Relaxed structures: amorphous Si53Zr24Al23 oxide

A learned potential made each cell by melting and quenching, and DFT then relaxed it at 0 K.

A cell of the glass, with its volume free (Al8O64Si18Zr8), relaxed in r2SCAN+rVV10:
98
Lattice="11.105 0 0 0 11.105 0 0 0 11.105" pbc="T T T"
O 0.358 5.632 0.106
Al 1 7.279 0.238
O 8.337 9.498 0.249
Zr 4.737 7.641 0.538
Zr 1.336 3.453 0.584
Si 9.902 5.333 0.637
Zr 7.247 0.339 0.679
Si 4.416 1.74 0.758
O 6.523 6.845 0.819
O 9.178 6.675 1.018
O 11.042 8.565 1.012
O 2.532 7.12 1.065
O 3.691 0.42 1.3
Al 9.199 8.351 1.308
Si 3.288 10.005 1.37
Si 0.401 10.138 1.354
O 7.927 1.744 1.737
O 1.133 2.056 1.86
O 10.226 4.396 1.935
O 4.97 2.552 2.006
O 2.207 4.511 1.994
O 4.248 8.922 2.043
O 7.082 4.572 2.168
Si 6.366 5.998 2.196
O 1.837 10.024 2.185
O 6.208 10.781 2.158
O 4.702 6.042 2.264
O 10.399 10.675 2.403
Zr 2.756 6.17 2.861
O 8.638 8.718 2.891
Zr 6.654 2.824 3.006
O 0.641 6.524 3.108
Al 10.746 5.081 3.45
O 6.845 6.86 3.465
Al 1.289 2.217 3.561
Si 5.805 10.668 3.726
Si 7.565 8.211 3.964
O 4.205 10.738 4.005
Si 10.587 10.772 4.033
O 0.839 0.627 4.206
O 0.386 3.673 4.252
O 6.52 0.863 4.401
O 2.5 8.164 4.426
O 6.459 9.329 4.353
O 2.62 2.792 4.568
O 5.785 3.807 4.558
O 0.175 9.385 4.573
Zr 2.413 10.212 4.571
O 9.325 0.199 4.796
O 8.081 2.793 4.929
O 2.162 5.532 4.943
O 10.107 5.926 4.902
Zr 0.731 7.467 5.015
Si 1.766 3.985 5.228
O 8.332 7.781 5.318
Al 7.971 1.08 5.404
Si 6.966 3.807 5.643
O 7.626 5.257 5.745
Si 8.797 6.32 5.836
O 2.53 10.964 6.36
O 1.379 3.712 6.767
O 0.797 7.855 6.994
O 7.712 0.732 7.123
O 6.567 3.197 7.065
O 9.265 6.505 7.336
O 8.856 9.421 7.55
Si 2.756 0.141 7.936
Si 8.525 10.85 8.15
Si 0.75 4.124 8.193
O 3.913 1.27 8.312
Al 8.886 7.867 8.325
O 10.338 3.557 8.353
O 0.791 5.705 8.374
O 3.19 9.736 8.416
Si 0.49 7.271 8.457
O 1.486 0.734 8.717
Zr 6.243 2.161 8.677
O 9.796 0.42 8.827
O 4.935 3.461 9.195
Al 3.374 2.718 9.266
O 1.802 3.553 9.321
O 10.328 7.732 9.318
O 7.466 7.879 9.31
O 7.35 10.661 9.381
O 8.066 2.439 9.543
O 1.593 7.842 9.632
Si 3.058 8.66 9.572
Al 0.089 0.763 9.74
Si 9.5 3.164 9.725
O 4.142 7.504 9.707
Si 7.176 9.163 10.166
O 10.712 2.349 10.534
O 9.185 4.508 10.569
O 5.651 1.328 10.847
O 5.785 9.33 10.922
O 3.208 2.512 11.049
O 2.971 9.472 10.978
O 0.48 10.898 11.1

A cell of the glass, with its volume free (Al8O68Si19Zr9), relaxed in r2SCAN+rVV10:
104
Lattice="11.4917 0 0 0 11.4917 0 0 0 11.4917" pbc="T T T"
Zr 6.036 10.107 0.062
O 4.125 10.058 0.649
O 7.358 2.283 0.726
Si 5.525 6.646 0.666
O 9.97 10.073 0.726
O 1.361 6.054 0.944
O 6.574 5.461 1.001
Si 2.549 10.514 0.982
O 2.482 0.636 1.083
O 2.027 3.539 1.184
O 4.459 2.92 1.44
O 7.272 10.749 1.497
O 11.041 4.179 1.599
Al 2.863 2.101 1.808
Si 1.051 4.713 1.819
O 4.836 7.39 1.923
O 9.93 1.709 2.002
Zr 6.874 3.756 1.951
Zr 9.159 11.373 2.062
O 1.956 9.973 2.396
Si 10.087 3.244 2.554
O 8.645 3.963 2.665
O 6.306 1.896 3.228
O 1.488 4.968 3.338
O 5.481 4.367 3.439
O 3.162 2.124 3.514
Al 4.776 2.772 3.496
Si 4.393 7.723 3.486
O 2.843 7.175 3.731
O 4.448 9.281 3.799
O 10.612 10.847 3.858
O 10.782 3.28 3.987
O 8.336 0.372 4.098
Zr 1.235 10.568 4.096
Si 6.877 1.006 4.479
Si 2.195 5.888 4.495
O 5.405 6.963 4.476
O 1.089 1.049 4.589
Al 5.139 5.341 4.905
O 5.836 11.429 4.958
Al 0.169 2.432 5.123
O 3.408 5.1 5.206
Al 9.661 11.489 5.232
Al 4.668 10.191 5.25
O 3.101 11.124 5.263
O 4.75 2.542 5.353
O 0.945 6.236 5.531
O 1.2 9.216 5.497
Zr 2.896 1.585 5.561
O 7.234 2.056 5.711
O 10.4 1.574 6.079
O 1.47 3.064 6.132
O 6.152 4.592 6.128
Si 6.051 3.012 6.249
O 9.207 10.603 6.664
O 5.107 9.487 6.771
Si 0.631 6.404 7.114
Si 1.131 9.38 7.098
O 0.131 10.619 7.43
O 3.212 1.863 7.593
Si 10.222 2.162 7.639
O 9.048 3.279 7.61
O 0.602 7.936 7.618
O 5.743 2.711 7.85
O 1.893 5.594 7.816
O 10.746 5.834 7.798
O 2.432 9.744 7.937
Si 10.119 10.824 7.985
Si 5.327 8.651 8.107
Zr 1.929 3.428 8.22
O 0.079 2.799 8.298
O 6.721 7.911 8.317
O 4.06 7.643 8.375
O 9.864 0.858 8.489
O 4.265 4.843 8.604
Si 5.634 4.043 8.865
O 7.082 4.746 8.872
Al 3.206 6.253 8.938
Si 8.408 3.787 9.02
Zr 4.348 1.382 9.302
Si 10.128 6.053 9.328
O 10.028 10.03 9.399
O 5.142 9.586 9.513
O 8.986 7.114 9.573
O 7.919 2.427 9.701
O 9.545 4.596 9.802
Al 7.501 7.899 9.846
Zr 3.041 9.417 9.774
O 3.362 11.435 9.839
O 2.882 2.632 9.96
O 2.303 7.365 10.141
O 2.083 4.934 10.181
O 5.344 3.229 10.266
O 11.335 6.421 10.327
O 6.163 0.54 10.522
O 7.859 9.523 10.53
Si 1.332 6.264 10.835
Si 9.255 10.334 10.789
Si 7.51 1.432 10.889
O 8.786 0.408 11.072
O 1.745 9.841 11.247
Zr 3.693 4.004 11.292
O 4.367 5.896 11.258
O 6.301 7.789 11.263

A cell of the glass, with its volume free (Al8O64Si18Zr8), relaxed in r2SCAN+rVV10:
98
Lattice="10.7937 0 0 0 10.7937 0 0 0 10.7937" pbc="T T T"
O 6.23 5.634 0.04
O 3.573 8.977 0
Zr 3.564 3.136 0.078
O 1.747 2.447 0.221
O 5.905 3.012 0.421
O 1.351 6.94 0.387
Si 9.848 9.997 0.368
Al 5.254 8.821 0.616
O 3.029 4.917 0.738
O 0.214 4.683 0.806
Al 3.337 10.655 0.753
Si 1.591 5.506 1.119
O 10.177 1.983 1.34
Si 1.027 1.696 1.442
Si 6.49 6.179 1.538
O 1.85 0.257 1.568
O 5.011 10.325 1.62
O 8.054 6.632 1.712
O 4.019 1.964 1.84
Zr 5.986 1.552 1.888
O 5.613 7.587 1.857
O 9.778 10.144 1.983
O 7.705 2.789 2.532
Si 9.371 2.607 2.625
O 6.195 5.022 2.581
O 1.547 5.539 2.721
O 1.362 2.429 2.868
O 9.846 4.117 3.04
Si 8.646 7.102 3.141
O 10.198 6.746 3.282
O 7.077 0.142 3.391
Si 0.143 5.286 3.479
O 8.095 8.594 3.454
Al 8.862 10.332 3.496
O 9.516 1.436 3.764
Zr 3.051 1.976 3.755
Al 7.229 4.273 3.821
Zr 5.6 8.715 3.808
O 5.292 1.749 3.866
O 3.662 8.465 4.112
O 7.965 6.033 4.272
Si 6.25 0.75 4.725
O 3.284 3.584 4.782
O 0.657 4.938 4.923
O 5.819 4.261 4.954
O 2.695 0.565 5.069
O 8.211 3.516 5.133
O 3.649 6.128 5.079
O 6.112 7.479 5.175
O 5.386 10.261 5.226
Si 4.296 4.687 5.332
O 8.937 10.473 5.337
Si 3.02 7.589 5.362
Si 7.478 6.741 5.736
O 1.454 7.646 5.715
Zr 9.102 1.787 5.802
O 6.983 1.478 5.924
O 8.56 7.824 6.114
Si 0.518 4.75 6.5
O 10.727 3.238 6.628
Zr 3.573 10.483 6.574
O 3.662 8.345 6.692
Al 8.79 9.406 6.744
O 7.261 5.627 6.839
Zr 6.81 3.708 6.913
O 4.555 4.564 6.95
O 10.436 5.962 7.07
Al 0.313 7.556 7.06
O 1.983 4.858 7.201
O 10.381 9.124 7.415
O 4.467 1.259 7.536
O 10.342 0.95 7.58
O 8.422 2.683 7.621
Si 3.36 4.907 8.037
O 2.078 10.091 7.985
O 7.79 9.838 8.071
Al 10.088 2.576 8.155
Al 0.373 10.419 8.377
O 4.599 9.766 8.475
O 3.576 6.379 8.693
O 1.053 7.688 8.799
Zr 3.133 8.31 8.816
Si 4.822 0.528 8.941
O 6.433 3.9 8.864
O 3.458 3.668 9.021
O 10.58 3.528 9.415
O 6.316 0.645 9.553
Si 7.294 10.098 9.559
O 9.934 6.089 9.791
Si 0.146 7.299 10.145
O 0.166 10.628 10.129
O 3.843 0.924 10.19
O 6.499 8.871 10.26
Si 6.803 4.153 10.38
Si 9.926 4.581 10.394
O 8.408 10.581 10.64
O 8.396 4.124 10.773
O 9.979 8.413 10.773
